Relaxed crystal structures

SrMo2Si2C (P4/mmm), relaxed in r2SCAN:
{"group": "P4/mmm", "cell": {"a": 4.213, "c": 5.594}, "sites": [["Sr", "1a", 0, 0, 0], ["Mo", "2e", 0, 0.5, 0.5], ["Si", "2h", 0.5, 0.5, 0.2258], ["C", "1b", 0, 0, 0.5]]}

Sr3Si2C12 (P-6m2), relaxed in r2SCAN:
{"group": "P-6m2", "cell": {"a": 4.31, "c": 14.255}, "sites": [["Sr", "1c", "1/3", "2/3", 0], ["Sr", "2g", 0, 0, 0.3508], ["Si", "1d", "1/3", "2/3", 0.5], ["Si", "1f", "2/3", "1/3", 0.5], ["C", "12o", 0.3334, -0.0001, 0.1747]]}

NaSrZnSiC6 (P3m1), relaxed in r2SCAN:
{"group": "P3m1", "cell": {"a": 4.299, "c": 9.006}, "sites": [["Sr", "1a", 0, 0, 0.2793], ["Na", "1a", 0, 0, 0.7191], ["Zn", "1b", "1/3", "2/3", 0.5104], ["Si", "1c", "2/3", "1/3", 0.5026], ["C", "6e", 0.3333, 0, -0.0022]]}

KSrZnSiC6 (P-6m2), relaxed in r2SCAN:
{"group": "P-6m2", "cell": {"a": 4.309, "c": 19.605}, "sites": [["K", "1c", "1/3", "2/3", 0], ["K", "1b", 0, 0, 0.5], ["Sr", "2g", 0, 0, 0.2631], ["Zn", "2h", "1/3", "2/3", 0.3692], ["Si", "2i", "2/3", "1/3", 0.3642], ["C", "12o", 0.3333, 0, 0.1328]]}

NaCaZnSiC6 (P3m1), relaxed in r2SCAN:
{"group": "P3m1", "cell": {"a": 4.288, "c": 8.651}, "sites": [["Ca", "1a", 0, 0, 0.2753], ["Na", "1a", 0, 0, 0.7126], ["Zn", "1b", "1/3", "2/3", 0.4906], ["Si", "1c", "2/3", "1/3", 0.4847], ["C", "6e", 0.3333, 0, 0.0021]]}

LiCaZnSiC6 (P3m1), relaxed in r2SCAN:
{"group": "P3m1", "cell": {"a": 4.276, "c": 8.089}, "sites": [["Ca", "1a", 0, 0, 0.304], ["Li", "1a", 0, 0, 0.7275], ["Zn", "1b", "1/3", "2/3", 0.5426], ["Si", "1c", "2/3", "1/3", 0.5317], ["C", "6e", 0.3333, 0, 0.0123]]}

LiCaZnSiC6 (Cm), relaxed in r2SCAN:
{"group": "Cm", "cell": {"a": 7.405, "b": 4.276, "c": 8.195, "beta": 95.86}, "sites": [["Li", "2a", 0, 0, 0], ["Ca", "2a", 0.0466, 0, 0.4147], ["Zn", "2a", 0.3532, 0, 0.1778], ["Si", "2a", 0.6878, 0, 0.188], ["C", "4b", 0.0831, 0.3336, 0.7043], ["C", "4b", 0.2493, 0.1663, 0.7044], ["C", "4b", 0.4164, 0.333, 0.7061]]}

LiCaZnSiC6 (P-3m1), relaxed in r2SCAN:
{"group": "P-3m1", "cell": {"a": 4.291, "c": 15.159}, "sites": [["Li", "1a", 0, 0, 0], ["Li", "1b", 0, 0, 0.5], ["Ca", "2c", 0, 0, 0.2796], ["Zn", "2d", "1/3", "2/3", 0.4206], ["Si", "2d", "1/3", "2/3", 0.6085], ["C", "12j", 0.3334, 0, 0.1227]]}

LiCaZnSiC6 (P-3m1), relaxed in r2SCAN:
{"group": "P-3m1", "cell": {"a": 4.27, "c": 15.746}, "sites": [["Li", "2d", "1/3", "2/3", 0.5371], ["Ca", "2d", "1/3", "2/3", 0.7437], ["Zn", "2c", 0, 0, 0.3901], ["Si", "2d", "1/3", "2/3", 0.3685], ["C", "12j", 0.3336, 0.0003, 0.1049]]}

NaCaCuSiC6 (P3m1), relaxed in r2SCAN:
{"group": "P3m1", "cell": {"a": 4.266, "c": 8.727}, "sites": [["Ca", "1a", 0, 0, 0.28], ["Na", "1a", 0, 0, 0.6933], ["Cu", "1b", "1/3", "2/3", 0.4822], ["Si", "1c", "2/3", "1/3", 0.4803], ["C", "6e", 0.3332, -0.0001, -0.0029]]}

NaSrZnSiC6 (P-3m1), relaxed in r2SCAN:
{"group": "P-3m1", "cell": {"a": 4.298, "c": 17.526}, "sites": [["Na", "2d", "1/3", "2/3", 0.5461], ["Sr", "2d", "1/3", "2/3", 0.7599], ["Zn", "2c", 0, 0, 0.3602], ["Si", "2d", "1/3", "2/3", 0.3557], ["C", "12j", 0.3335, 0.0002, 0.0947]]}

NaSrZnSiC6 (R3m), relaxed in r2SCAN:
{"group": "R3m", "cell": {"a": 4.298, "c": 27.046}, "sites": [["Sr", "3a", 0, 0, 0.0939], ["Na", "3a", 0, 0, 0.2401], ["Zn", "3a", 0, 0, 0.504], ["Si", "3a", 0, 0, 0.8347], ["C", "18c", 0.3332, 0.0001, -0.0002]]}
